Relaxed structures: amorphous SiO2/HfO2 with an oxide layer of 50% Li and 50% Nd

Each slab has the added oxide between SiO2 below and HfO2 above. Learned potentials melted, quenched and relaxed it. DFT then relaxed only its middle, for up to 12 steps.

A slab (Hf24Li4Nd4O104Si24), relaxed in r2SCAN:
160
Lattice="10.5 0 0 0 10.5 0 0 0 29" pbc="T T F"
O 0.985 2.749 5.492
O 1.237 5.369 5.619
O 4.037 5.784 5.69
O 2.299 7.861 5.844
O 2.121 0.061 5.866
O 10.129 0.573 5.867
O 9.185 4.072 6.075
Si 1.067 1.28 6.201
Si 0.334 4.105 6.189
O 6.572 4.59 6.178
Si 2.515 6.272 6.167
O 6.233 7.219 6.238
O 8.583 8.67 6.171
O 7.373 2.01 6.254
Si 5.492 5.781 6.504
Si 7.741 3.559 6.706
Si 1.964 9.177 6.741
O 6.373 9.893 6.711
Si 9.562 9.841 6.78
Si 7.108 8.425 6.87
Si 7.122 0.737 7.269
O 0.416 9.106 7.291
O 8.574 0.166 7.796
O 1.441 1.63 7.77
O 0.587 4.054 7.79
O 2.531 6.176 7.785
O 5.068 5.57 8.064
O 2.905 9.26 8.067
O 3.155 3.699 8.335
O 7.752 3.458 8.361
O 7.347 8.009 8.43
O 6.284 1.317 8.526
Si 1.657 3.068 8.507
Si 3.575 5.255 8.619
O 5.076 9.404 9.342
Si 7.29 2.312 9.452
Si 3.473 9.459 9.561
Si 6.311 8.377 9.713
O 0.238 0.177 9.815
O 1.533 2.677 10.051
O 8.558 1.583 10.196
O 3.426 5.599 10.164
O 2.835 0.302 10.351
O 5.539 7.114 10.443
Si 1.403 1.104 10.486
O 3.106 8.194 10.529
O 6.557 2.995 10.682
Li 0.367 6.943 10.825
O 9.298 7.625 10.815
O 7.124 9.135 10.837
Si 4.015 6.888 10.944
Si 9.637 0.658 10.965
Si 8.432 8.591 11.668
O 0.401 1.435 11.806
O 4.38 3.286 11.977
O 9.123 10.066 11.979
Si 5.874 2.767 12.127
O 1.134 6.1 12.243
O 3.749 6.565 12.515
Li 3.811 1.369 12.642
O 5.841 1.335 12.858
O 7.898 8.048 13.108
Si 2.231 6.679 13.246
O 6.484 3.8 13.302
Nd 0.622 3.944 13.324
O 2.432 2.577 13.527
O 9.018 3.808 13.769
O 2.167 8.21 13.774
Nd 4.176 4.251 14.003
O 3.623 0.054 14.264
O 2.208 5.539 14.423
Si 7.634 3.808 14.505
Si 8.316 8.509 14.607
Si 2.595 9.399 14.794
O 7.917 10.063 14.871
O 9.794 8.11 15.023
Nd 5.97 0.676 15.106
O 4.824 6.176 15.229
Hf 2.291 1.636 15.26
O 1.302 10.29 15.265
O 7.286 5.154 15.356
O 7.38 2.583 15.548
O 0.748 2.835 15.592
O 7.186 7.719 15.603
O 4.111 2.571 15.667
Si 6.299 6.344 15.781
Li 9.398 0.267 15.855
Li 2.776 5.584 16.188
O 3.197 8.789 16.159
Nd 0.475 8.089 16.981
O 5.859 1.407 17.449
O 2.367 1.488 17.413
O 2.425 4.095 17.421
O 9.316 4.053 17.446
O 5.999 6.619 17.419
O 9.091 9.446 17.376
O 9.385 1.533 17.456
O 5.838 3.966 17.539
O 2.501 6.781 17.524
O 9.165 6.784 17.537
O 5.884 9.211 17.483
Hf 0.506 2.939 17.66
Hf 7.626 2.874 17.738
Hf 4.192 8.011 17.738
Hf 4.129 2.893 17.803
Hf 7.648 8.142 17.904
O 0.748 9.673 18.733
O 3.867 9.58 18.936
Hf 5.847 0.166 19.014
Hf 9.374 0.202 18.975
Hf 9.384 5.489 19.029
Hf 2.274 0.348 19.093
Hf 5.875 5.345 19.112
Hf 2.293 5.481 19.061
O 0.61 4.311 19.179
O 4.083 4.335 19.314
O 7.626 4.306 19.27
O 7.586 1.602 19.403
O 7.596 9.584 19.368
O 4.129 1.603 19.462
O 0.597 1.65 19.458
O 0.6 6.797 19.489
O 4.243 6.889 19.462
O 7.531 6.862 19.525
O 9.358 0.464 21.146
O 2.348 0.461 21.153
O 5.857 0.465 21.15
O 2.346 5.713 21.154
O 5.856 5.718 21.15
O 9.353 5.718 21.157
O 5.854 2.989 21.343
O 9.352 2.992 21.344
O 2.361 8.238 21.349
O 5.861 8.242 21.341
O 9.364 8.239 21.349
O 2.351 2.986 21.352
Hf 0.6 1.871 21.636
Hf 4.104 1.874 21.638
Hf 7.605 1.874 21.632
Hf 0.61 7.122 21.643
Hf 4.11 7.125 21.636
Hf 7.61 7.125 21.637
Hf 2.352 4.457 22.738
Hf 5.855 4.459 22.732
Hf 9.352 4.458 22.738
Hf 2.361 9.707 22.738
Hf 5.863 9.707 22.733
Hf 9.363 9.71 22.733
O 0.605 0.496 23.107
O 4.107 0.498 23.106
O 7.614 0.498 23.101
O 0.604 5.747 23.115
O 4.103 5.749 23.104
O 7.601 5.75 23.11
O 0.598 3.305 23.165
O 4.106 3.309 23.163
O 7.602 3.308 23.16
O 0.615 8.554 23.17
O 4.116 8.557 23.164
O 7.61 8.558 23.162

A slab (Hf24Li4Nd4O104Si24), relaxed in r2SCAN:
160
Lattice="10.5 0 0 0 10.5 0 0 0 28" pbc="T T F"
O 5.09 1.649 5.116
O 2.459 2.173 5.132
O 3.092 10.142 5.099
O 7.808 2.2 5.381
O 2.63 7.328 5.406
Si 3.602 1.123 5.601
O 6.095 4.151 5.643
O 10.441 2.784 5.696
Si 6.279 2.517 5.833
O 2.141 4.635 5.79
O 9.418 0.23 5.86
O 0.182 6.115 5.851
Si 3.26 8.761 5.949
Si 1.507 3.139 6.028
Si 9.194 1.832 6.158
Si 1.749 6.162 6.182
O 4.846 8.746 6.173
O 8.343 5.433 6.288
O 9.32 8.074 6.416
Si 6.777 5.261 6.633
O 6.265 6.781 6.588
O 7.219 9.412 6.711
Si 9.443 6.507 6.788
Si 8.832 9.543 6.812
Si 6.088 8.315 7.079
O 3.617 1.126 7.232
O 6.202 2.205 7.432
O 2.619 8.9 7.427
O 1.699 2.822 7.623
O 8.988 1.961 7.782
O 1.749 6.509 7.789
O 6.53 4.688 8.133
Si 3.077 2.262 8.259
O 9.324 9.931 8.311
O 4.138 3.494 8.36
O 9.465 6.393 8.419
Si 5.746 3.326 8.51
Si 2.61 7.685 8.501
O 5.972 8.357 8.711
O 3.969 6.852 8.815
Si 9.165 0.865 8.999
O 1.807 8.359 9.739
O 10.413 1.484 9.812
O 2.914 1.717 9.767
O 9.854 4.098 9.832
Si 4.979 7.733 9.833
Si 9.65 5.698 9.86
O 6.07 2.961 10.032
O 8.129 0.326 10.217
Li 2.942 10.146 10.219
O 0.46 6.298 10.629
Si 10.271 2.825 10.733
O 8.343 6.089 10.681
O 5.781 6.632 10.731
O 4.25 8.833 10.716
O 9.944 8.755 10.675
Si 0.782 7.879 10.927
Li 6.917 1.77 11.128
Si 8.665 9.574 11.215
Li 5.371 4.13 11.317
Si 2.56 2.073 11.359
O 1.234 3.045 11.388
Si 7.208 6.867 11.493
O 7.507 8.483 11.529
O 9.097 2.51 11.792
O 2.454 0.6 11.899
O 3.61 3.102 12.133
O 1.455 7.947 12.363
O 9.227 10.359 12.518
O 7.072 6.141 12.886
Si 8.82 1.426 13.014
O 7.21 1.318 13.08
Nd 3.352 9.339 13.154
Nd 2.13 5.64 13.254
O 5.35 4.319 13.417
Si 4.232 3.133 13.719
O 4.726 1.687 14.092
Si 6.699 5.087 14.071
O 9.759 1.642 14.248
O 0.43 5.049 14.185
O 3.566 7.218 14.151
O 7.766 4.002 14.445
O 5.282 9.395 14.436
Hf 6.29 0.558 14.802
O 3.141 3.71 14.753
Nd 10.131 9.55 14.828
O 2.017 10.055 14.82
O 8.98 7.618 14.963
O 6.397 6.101 15.311
Nd 9.782 3.664 15.482
O 8.022 10.336 15.493
Hf 4.897 7.629 15.647
O 1.049 2.146 16.537
Hf 8.024 6.964 16.453
O 6.261 1.208 16.713
O 4.199 5.967 16.688
O 6.432 8.416 16.739
Hf 2.626 3.238 16.796
Hf 2.241 10.208 16.765
O 1.168 8.276 16.885
O 3.637 8.61 16.925
O 0.109 10.425 16.864
O 1.537 5 17.039
O 9.239 5.541 17.071
O 3.514 1.251 17.223
Hf 2.497 6.828 17.533
Hf 7.539 10.048 17.509
O 8.737 8.328 17.732
O 9.43 3.14 17.882
O 4.018 3.521 18.155
Hf 0 1.545 18.346
Hf 5.237 1.789 18.422
Hf 0.001 4.837 18.476
Hf 10.478 8.842 18.461
Hf 5.121 5.275 18.562
O 9.057 0.116 18.733
O 6.543 6.59 18.804
Li 5.141 8.259 18.755
O 1.27 3.234 18.931
O 6.355 3.371 18.914
O 0.857 6.813 18.908
O 1.419 10.341 18.896
O 6.181 10.425 18.917
O 3.672 6.644 19.062
O 5.244 1.565 20.583
O 10.495 1.571 20.571
O 5.24 5.06 20.585
O 10.49 5.066 20.572
O 5.241 8.556 20.585
O 10.492 8.568 20.573
O 2.524 1.565 20.767
O 7.772 1.563 20.777
O 2.52 5.069 20.769
O 7.767 5.06 20.785
O 2.521 8.568 20.769
O 7.77 8.562 20.78
Hf 1.406 3.316 21.05
Hf 6.655 3.31 21.072
Hf 1.405 6.817 21.053
Hf 6.655 6.811 21.071
Hf 1.407 10.317 21.053
Hf 6.659 10.312 21.067
Hf 3.99 1.563 22.164
Hf 9.247 1.564 22.162
Hf 3.988 5.065 22.166
Hf 9.247 5.061 22.164
Hf 3.989 8.564 22.166
Hf 9.245 8.563 22.163
O 0.042 3.317 22.529
O 5.285 3.311 22.544
O 0.041 6.815 22.53
O 5.286 6.809 22.544
O 0.041 10.319 22.528
O 5.285 10.313 22.534
O 2.843 3.316 22.58
O 8.1 3.31 22.597
O 2.843 6.818 22.585
O 8.101 6.815 22.593
O 2.842 10.315 22.588
O 8.099 10.315 22.593

A slab (Hf24Li4Nd4O104Si24), relaxed in r2SCAN:
160
Lattice="10.5 0 0 0 10.5 0 0 0 28" pbc="T T F"
O 4.387 8.602 5.032
O 2.157 7.042 5.172
O 7.006 9.18 5.197
O 1.742 9.541 5.25
O 4.971 0.527 5.442
O 9.665 8.575 5.459
Si 2.89 8.423 5.607
Si 5.517 9.542 5.748
O 5.868 2.868 5.886
O 2.182 4.626 5.911
O 10.315 5.756 5.851
O 10.125 0.453 5.979
O 7.888 6.806 5.955
Si 8.16 8.385 6.03
O 8.047 4.34 6.056
Si 1.388 6 6.149
Si 0.329 9.527 6.069
O 3.144 2.26 6.194
Si 4.702 1.822 6.353
O 0.4 2.81 6.37
Si 8.85 5.644 6.52
Si 1.938 3.24 6.674
Si 7.188 3.207 6.778
O 8.286 2.009 6.933
Si 9.874 1.693 6.951
O 3.113 8.473 7.224
O 5.635 9.435 7.362
O 8.072 8.752 7.625
O 0.643 9.047 7.607
O 1.496 6.551 7.68
O 4.987 1.571 7.945
O 8.966 5.626 8.143
Si 1.843 8.073 8.148
O 6.578 3.609 8.248
O 1.97 3.516 8.259
O 10.328 1.296 8.436
Si 6.776 9.222 8.488
Si 5.419 2.721 9.033
O 6.358 7.901 9.399
O 7.167 10.425 9.533
O 4.007 3.234 9.621
Si 9.089 5.206 9.681
O 2.282 8.211 9.705
Si 2.408 3.409 9.794
Si 0.246 1.221 9.978
O 0.117 4.944 9.977
O 0.943 10.301 10.193
O 8.256 3.984 10.311
O 1.403 2.285 10.41
O 8.517 6.545 10.446
O 6.127 2.563 10.514
O 6.143 5.428 10.524
Si 6.894 6.883 10.533
O 9.328 1.276 10.748
Si 2.245 9.555 10.722
O 3.596 10.378 10.753
Si 8.215 0.072 10.86
O 2.349 4.609 10.901
Li 2.797 6.692 11.035
O 9.002 9.208 11.04
Si 6.832 3.994 11.102
Si 0.825 5.066 11.47
O 1.048 6.636 11.738
O 6.881 7.565 11.99
O 7.342 0.435 12.182
O 1.853 9.004 12.224
Nd 5.057 0.732 12.256
Nd 9.666 7.684 12.418
O 10.485 4.407 12.606
O 6.712 3.958 12.663
O 4.282 8.052 12.68
Si 2.978 8.71 13.389
Hf 6.041 7.762 13.733
O 3.373 10.175 13.978
O 4.849 1.984 14.134
O 5.971 9.743 14.203
Li 0.604 4.208 14.259
O 7.999 7.26 14.417
O 9.714 9.144 14.367
Nd 7.998 0.424 14.538
O 2.348 4.576 14.516
O 2.446 7.664 14.509
O 5.238 6.134 14.564
O 8.414 2.736 14.701
Nd 6.24 3.789 14.88
Li 3.214 3.054 15.163
O 0.264 1.546 15.257
Hf 3.382 5.912 15.31
Si 8.881 8.185 15.429
Li 1.095 8.466 15.548
Hf 4.515 0.412 15.559
Si 9.556 2.524 15.817
O 7.921 9.222 16.233
O 6.179 1.502 16.263
O 10.045 7.434 16.296
O 3.115 1.593 16.383
O 10.217 3.867 16.415
O 4.256 4.265 16.364
Hf 1.372 0.749 16.739
O 2.428 9.516 16.673
O 8.82 1.542 16.9
O 5.047 9.408 16.867
O 7.138 4.102 17.231
O 3.15 6.569 17.234
O 7.132 7.098 17.551
O 10.477 9.81 17.55
Hf 6.861 2.21 17.982
Hf 3.405 8.356 18.005
Hf 6.729 8.987 18.019
O 0.605 1.737 18.293
Hf 3.844 4.398 18.325
Hf 10.245 7.66 18.277
Hf 10.397 3.964 18.42
O 7.481 0.359 18.546
O 9.451 5.769 18.538
Hf 7.112 5.517 18.619
O 1.83 4.067 18.686
Hf 9.513 0.485 18.757
O 5.141 2.873 18.91
O 5.198 5.637 18.914
O 1.597 8.04 18.981
O 8.733 2.81 19.067
O 5.12 8.353 19.077
O 8.713 8.616 19.051
O 3.403 4.399 20.664
O 6.905 4.396 20.664
O 10.402 4.399 20.663
O 3.41 9.645 20.66
O 6.904 9.648 20.662
O 10.411 9.65 20.659
O 3.406 1.871 20.85
O 6.901 1.87 20.855
O 10.403 1.873 20.857
O 3.404 7.12 20.86
O 6.908 7.118 20.852
O 10.4 7.122 20.858
Hf 1.654 2.988 21.143
Hf 5.153 2.99 21.145
Hf 8.652 2.988 21.145
Hf 1.653 8.236 21.142
Hf 5.157 8.236 21.144
Hf 8.653 8.238 21.143
Hf 3.406 0.4 22.241
Hf 6.903 0.403 22.246
Hf 10.405 0.401 22.243
Hf 3.401 5.65 22.25
Hf 6.904 5.652 22.247
Hf 10.399 5.651 22.248
O 1.651 4.354 22.619
O 5.151 4.358 22.62
O 8.652 4.358 22.618
O 1.658 9.605 22.614
O 5.157 9.607 22.616
O 8.658 9.611 22.611
O 1.658 1.546 22.666
O 5.152 1.551 22.673
O 8.652 1.551 22.672
O 1.647 6.797 22.672
O 5.157 6.799 22.671
O 8.65 6.802 22.678

A slab (Hf24Li4Nd4O104Si24), relaxed in r2SCAN:
160
Lattice="10.5 0 0 0 10.5 0 0 0 28" pbc="T T F"
O 1.002 2.716 5.013
O 2.278 7.878 5.035
O 2.104 0.169 5.076
O 9.487 4.816 5.13
O 1.642 5.239 5.142
O 3.65 2.209 5.278
O 10.461 9.365 5.338
Si 2.14 1.703 5.628
Si 0.465 4.179 5.555
Si 1.547 9.244 5.617
O 4.192 6.049 5.72
Si 2.596 6.413 5.74
O 9.032 7.354 5.721
O 7.857 9.764 5.684
O 6.905 5.936 5.778
O 5.622 3.816 5.877
O 6.033 1.217 6.05
Si 8.516 5.862 5.991
Si 9.152 8.893 6.149
Si 4.952 2.414 6.226
Si 5.515 5.344 6.393
Si 6.982 0.121 6.752
O 0.287 3.91 7.145
O 1.738 9.137 7.22
O 2.01 1.713 7.264
O 2.138 6.531 7.295
O 8.753 5.523 7.555
O 6.092 9.52 7.582
O 8.085 0.843 7.736
O 4.447 2.524 7.776
O 9.304 9.105 7.785
O 5.449 5.414 8.029
O 3.814 0.083 8.144
Si 2.284 7.912 8.117
Si 9.769 4.477 8.246
Si 3.244 1.565 8.306
O 3.886 8.082 8.366
Si 4.805 9.402 8.553
Si 8.876 10.354 8.714
O 8.993 3.305 8.979
O 10.155 0.668 9.235
O 0.156 5.387 9.223
O 1.452 8.128 9.514
Si 5.737 5.088 9.66
O 3.067 1.833 9.863
O 7.933 9.851 9.926
O 5.295 9.497 10.098
O 4.23 4.703 10.246
O 6.825 3.796 10.303
O 6.358 6.363 10.377
Si 8.44 3.39 10.49
Li 7.898 7.591 10.507
Si 10.223 0.942 10.83
Si 0.066 5.56 10.806
Si 0.809 8.387 11.02
Si 6.646 9.886 11.02
O 10.187 7.127 11.136
O 0.937 1.944 11.158
O 8.873 1.928 11.15
O 9.338 4.56 11.279
O 1.538 5.076 11.323
O 0.06 9.869 11.323
Si 2.544 1.797 11.389
Si 3.166 4.76 11.498
O 6.341 0.748 11.764
O 7.042 8.602 11.896
O 3.073 3.21 12.076
O 1.957 8.129 12.072
Li 3.591 9.358 12.063
O 2.94 0.624 12.376
O 3.712 5.753 12.599
Nd 5.859 6.818 12.68
Nd 6.165 2.65 13.037
Li 1.042 3.692 12.995
O 6.827 4.855 13.367
O 4.266 8.266 13.436
O 0.394 1.984 13.694
Hf 2.661 7.285 13.945
O 8.181 2.416 14.203
O 1.15 5.2 14.307
Nd 1.943 0.391 14.618
Si 9.659 2.014 14.703
O 1.706 8.74 14.789
O 5.383 3.208 15.1
Nd 7.666 4.436 15.43
O 9.638 0.587 15.498
Si 0.987 4.316 15.622
O 3.701 6.552 15.555
O 2.229 3.243 15.738
O 10.074 3.349 15.717
O 3.893 0.781 15.82
O 8.917 6.247 15.919
Hf 4.05 2.851 16.445
O 0.811 5.195 17.049
O 6.182 5.332 17.028
O 1.199 0.902 17.067
O 6.195 1.326 17.122
Hf 4.542 6.472 17.244
O 0.61 8.449 17.284
O 5.486 8.434 17.313
Hf 9.993 10.276 17.292
Hf 4.772 10.44 17.411
Hf 9.742 6.917 17.464
O 8.563 8.763 17.633
O 3.621 4.528 17.725
Li 9.91 2.857 17.803
O 8.157 3.529 17.991
O 3.821 1.77 18.219
O 9.038 1.091 18.362
O 3.057 6.851 18.578
O 3.179 9.855 18.565
Hf 7.205 1.713 18.73
Hf 1.957 5.012 18.747
Hf 2.017 1.253 18.806
Hf 7.026 4.928 18.813
O 8.305 6.534 18.823
Hf 6.966 8.295 18.763
Hf 1.836 8.414 18.856
O 1.072 3.144 19.13
O 6.17 10.202 19.209
O 0.616 6.615 19.279
O 5.78 6.662 19.298
O 0.656 10.149 19.323
O 5.976 3.242 19.37
O 1.88 1.424 20.945
O 7.128 1.42 20.933
O 7.13 4.927 20.936
O 1.881 8.417 20.945
O 7.129 8.419 20.94
O 1.884 4.922 20.952
O 4.601 1.413 21.133
O 9.856 1.423 21.135
O 4.606 4.916 21.142
O 9.857 4.919 21.139
O 4.604 8.413 21.14
O 9.855 8.421 21.133
Hf 0.474 3.171 21.434
Hf 5.717 3.165 21.417
Hf 0.475 6.67 21.43
Hf 5.723 6.666 21.427
Hf 0.472 10.17 21.425
Hf 5.718 10.165 21.422
Hf 3.136 1.412 22.53
Hf 8.384 1.419 22.519
Hf 3.139 4.913 22.535
Hf 8.384 4.919 22.522
Hf 3.136 8.411 22.531
Hf 8.387 8.42 22.522
O 1.845 3.164 22.909
O 7.092 3.172 22.885
O 1.844 6.672 22.907
O 7.094 6.671 22.901
O 9.534 6.672 22.948
O 1.845 10.169 22.896
O 7.092 10.175 22.891
O 9.534 10.17 22.948
O 4.288 3.159 22.952
O 9.532 3.168 22.955
O 4.288 6.661 22.958
O 4.287 10.162 22.955

A slab (Hf24Li4Nd4O104Si24), relaxed in r2SCAN:
160
Lattice="10.5 0 0 0 10.5 0 0 0 29" pbc="T T F"
O 3.56 4.599 5.47
O 1.228 3.155 5.673
O 6.222 5.467 5.724
O 5.62 2.829 5.796
O 1.014 5.761 5.823
O 0.452 0.403 6.067
Si 5.069 4.354 6.116
Si 2.032 4.522 6.122
O 8.871 6.285 6.138
O 6.392 0.08 6.181
O 6.923 8.059 6.245
O 0.21 8.219 6.328
Si 7.275 6.494 6.479
Si 0.953 1.858 6.634
Si 10.4 6.647 6.624
Si 6.131 1.59 6.748
Si 10.399 9.663 7
Si 7.186 9.444 7.06
O 2.431 1.623 7.243
O 8.786 9.761 7.17
O 7.603 1.926 7.307
O 10.278 2.245 7.688
O 4.848 4.446 7.723
O 2.263 4.556 7.734
O 5.017 1.381 7.901
O 8.531 4.134 8.063
O 7.056 6.276 8.07
Si 8.781 2.547 8.195
O 0.083 6.417 8.234
Si 3.51 1.493 8.435
O 0.661 9.747 8.446
O 6.623 9.384 8.595
Si 3.548 4.322 8.692
Si 7.683 5.137 9.001
O 3.064 0.186 9.245
O 3.448 2.837 9.34
O 8.735 1.991 9.722
O 3.47 5.435 9.846
Si 10.25 6.298 9.789
O 6.637 4.433 10.024
O 8.715 5.904 9.987
Si 0.572 9.258 10.018
Si 6.437 9.405 10.2
O 0.048 7.771 10.35
O 0.61 5.109 10.467
O 4.878 9.572 10.604
O 9.976 10.278 10.573
Si 3.367 10.124 10.718
O 7.295 0.14 10.871
Si 8.81 0.834 10.873
O 6.93 8.031 10.851
O 1.989 9.262 10.854
Li 2.596 2.521 11.271
Si 3.665 5.657 11.442
O 3.365 0.914 11.729
Si 6.411 4.511 11.665
O 4.058 7.176 11.755
O 4.785 4.598 11.887
Si 0.884 4.577 11.979
O 1.053 3.011 12.187
O 2.348 5.272 12.329
O 7.059 5.875 12.265
O 9.062 1.274 12.383
Si 7.179 7.489 12.378
O 6.927 3.284 12.503
O 10.239 5.159 12.954
O 8.455 8.152 13.038
O 3.741 9.421 13.104
Si 4.333 7.886 13.223
Si 3.482 0.557 13.375
O 5.937 7.973 13.368
Nd 7 1.194 13.576
O 2.016 0.644 14.007
O 4.659 1.435 13.978
Li 7.807 4.134 14.055
Nd 10.43 1.921 14.164
O 3.471 7.148 14.332
Li 2.819 5.406 14.374
Si 10.041 5.675 14.488
O 8.352 2.436 14.752
O 8.479 5.777 14.85
O 0.244 7.11 14.781
Nd 1.879 8.886 14.942
Nd 8.69 8.268 15.277
Li 4.485 2.717 15.382
O 0.33 4.558 15.433
O 7.305 10.19 15.414
O 3.542 4.296 15.647
O 10.38 10.143 15.584
O 3.792 9.732 15.864
O 5.493 1.39 17.23
O 1.454 8.7 17.177
Hf 7.312 0.263 17.261
O 5.792 4.007 17.302
Hf 3.954 5.142 17.275
O 5.575 6.53 17.337
O 9.071 6.603 17.347
O 9.123 1.311 17.395
Hf 0.17 5.2 17.368
O 2.058 6.061 17.427
O 2.048 0.928 17.504
O 8.909 4.068 17.473
Hf 0.204 10.324 17.621
Hf 4.017 10.42 17.576
O 8.71 9.265 17.718
Hf 7.306 5.228 17.818
O 5.953 9.436 18.068
O 0.602 3.637 18.544
O 3.618 3.629 18.607
Hf 1.969 7.648 18.823
Hf 9.061 2.611 18.893
Hf 5.563 2.652 18.871
Hf 5.348 7.738 18.928
O 3.607 8.884 18.851
Hf 2.08 2.315 18.959
Hf 9.2 7.788 18.99
O 7.282 1.333 19.273
O 7.254 3.899 19.333
O 0.233 6.384 19.33
O 7.288 6.739 19.344
O 0.302 8.981 19.272
O 0.234 1.244 19.407
O 3.891 1.245 19.416
O 3.785 6.428 19.375
O 2.024 2.394 21.042
O 5.526 2.397 21.039
O 9.018 2.4 21.043
O 2.04 7.643 21.035
O 5.533 7.646 21.035
O 9.026 7.648 21.042
O 2.032 5.116 21.235
O 5.532 5.118 21.238
O 9.032 5.121 21.245
O 2.029 10.368 21.231
O 5.533 10.371 21.23
O 9.031 10.37 21.234
Hf 0.28 0.984 21.524
Hf 3.78 0.985 21.52
Hf 7.28 0.989 21.522
Hf 0.284 6.231 21.525
Hf 3.784 6.234 21.521
Hf 7.281 6.237 21.527
Hf 2.03 3.647 22.628
Hf 5.529 3.648 22.627
Hf 9.028 3.648 22.632
Hf 2.034 8.896 22.62
Hf 5.533 8.899 22.62
Hf 9.031 8.9 22.625
O 0.274 2.352 22.998
O 3.779 2.354 22.994
O 7.273 2.355 23
O 0.289 7.602 22.992
O 3.788 7.604 22.993
O 7.278 7.607 22.999
O 3.781 10.047 23.045
O 7.284 10.049 23.048
O 0.284 4.794 23.057
O 3.778 4.797 23.053
O 7.279 4.798 23.057
O 0.282 10.043 23.051

A slab (Hf24Li4Nd4O104Si24), relaxed in r2SCAN:
160
Lattice="10.5 0 0 0 10.5 0 0 0 28" pbc="T T F"
O 8.038 7.598 5.069
O 9.515 9.741 5.092
O 1.297 8.131 5.155
O 1.598 0.231 5.319
O 1.614 5.299 5.272
O 8.597 4.931 5.455
O 6.602 9.758 5.548
O 2.584 2.646 5.569
Si 8.099 9.102 5.699
Si 0.568 9.525 5.652
O 4.185 0.449 6.03
Si 8.619 6.443 6.033
Si 1.216 6.733 5.995
O 0.085 3.268 6.067
Si 1.607 3.85 6.077
Si 2.69 1.112 6.152
O 10.165 6.702 6.435
Si 9.147 3.828 6.53
O 7.977 2.748 6.696
Si 5.559 10.349 6.688
O 2.138 6.81 7.33
O 8.351 9.051 7.311
O 0.426 9.484 7.278
O 6.371 1.012 7.435
O 7.773 6.522 7.406
O 2.039 4.202 7.595
O 2.243 1.185 7.721
O 9.152 0.88 7.896
Si 7.746 1.691 7.892
O 5.19 9.317 7.92
O 9.245 4.48 8.038
Si 9.56 9.828 8.066
Si 2.451 5.575 8.343
Si 8.066 5.465 8.586
O 4.051 5.562 8.588
O 6.657 4.666 8.665
Li 1.626 8.461 8.786
Si 2.815 0.874 9.206
O 4.446 1 9.309
O 2.944 9.683 9.325
Si 4.625 9.867 9.322
O 7.559 2.248 9.371
Si 5.351 5.223 9.521
O 9.852 9.382 9.56
O 1.643 5.481 9.707
O 8.392 6.136 9.991
O 5.743 6.624 10.244
O 2.067 1.564 10.413
O 0.896 7.684 10.534
O 5.48 9.255 10.502
O 4.866 4.128 10.574
Si 7.621 1.917 10.98
Si 10.225 8.743 10.993
Si 1.108 6.147 11.061
O 8.144 0.421 11.246
Si 5.363 7.812 11.298
O 10.211 5.509 11.546
O 6.09 2.041 11.576
Si 8.738 6.279 11.584
O 3.779 7.671 11.595
O 9.068 7.902 11.718
O 8.597 2.92 11.775
Si 5.089 3.26 11.944
Li 10.248 3.643 11.861
O 0.425 9.764 11.996
Si 2.281 1.786 12.07
Li 7.068 9.721 12.235
O 3.606 2.676 12.329
O 2.061 5.955 12.309
O 0.931 2.431 12.57
O 6.26 7.926 12.579
O 2.577 0.334 12.779
O 7.874 5.827 12.805
Si 3.052 7.099 12.941
Nd 9.5 1.044 13.145
O 5.567 4.16 13.163
Si 1.494 9.745 13.326
Li 5.84 6.074 13.355
O 2.122 8.29 13.514
O 7.858 10.065 13.899
O 3.995 6.407 13.972
O 0.547 10.178 14.518
O 8.396 2.102 14.688
Nd 7.774 4.213 14.666
Nd 7.681 7.917 14.791
Nd 4.094 4.441 15.141
O 9.65 5.276 15.234
Hf 7.127 0.736 15.435
O 6.191 5.859 15.371
O 5.844 2.535 15.605
O 5.968 9.481 15.587
O 9.717 7.899 15.82
O 2.171 4.952 16.32
O 8.734 0.155 16.545
Hf 0.311 6.03 16.583
Hf 0.085 9.546 16.65
O 1.399 0.48 16.994
O 1.448 7.874 17.047
O 7.215 7.723 17.134
O 7.41 4.204 17.239
O 6.449 0.755 17.445
Hf 6.114 5.956 17.426
O 4.638 4.571 17.466
Hf 5.676 9.213 17.526
Hf 5.682 2.718 17.627
O 0.3 4.296 17.842
O 4.658 7.369 17.807
O 3.758 2.269 17.85
O 3.905 9.776 18.124
O 9.512 6.232 18.204
Hf 2.288 4.14 18.27
Hf 2.508 0.753 18.549
O 9.569 9.43 18.517
Hf 8.27 0.687 18.601
O 9.378 2.258 18.557
Hf 2.773 7.884 18.567
Hf 8.873 4.142 18.685
Hf 8.457 7.78 18.773
O 2.072 5.999 19.065
O 6.972 9.385 19.143
O 1.632 2.475 19.21
O 6.912 2.463 19.201
O 7.102 6.029 19.184
O 1.688 9.44 19.237
O 2.971 0.715 20.791
O 8.222 0.715 20.795
O 2.969 4.215 20.793
O 8.221 4.214 20.797
O 2.971 7.715 20.79
O 8.223 7.713 20.796
O 0.443 0.715 20.984
O 5.693 0.715 20.988
O 0.441 4.215 20.988
O 5.691 4.213 20.987
O 0.442 7.715 20.987
O 5.695 7.713 20.987
Hf 1.557 2.466 21.274
Hf 6.809 2.465 21.28
Hf 1.557 5.966 21.274
Hf 6.808 5.963 21.278
Hf 1.558 9.465 21.272
Hf 6.809 9.464 21.277
Hf 4.221 0.713 22.377
Hf 9.474 0.713 22.378
Hf 4.22 4.212 22.378
Hf 9.471 4.214 22.381
Hf 4.222 7.713 22.374
Hf 9.472 7.714 22.38
O 2.926 2.466 22.749
O 2.925 5.969 22.748
O 2.927 9.468 22.747
O 0.119 2.463 22.801
O 5.368 2.463 22.804
O 8.178 2.466 22.755
O 0.119 5.965 22.802
O 5.366 5.962 22.8
O 8.176 5.966 22.754
O 0.12 9.465 22.8
O 5.368 9.463 22.8
O 8.177 9.467 22.753
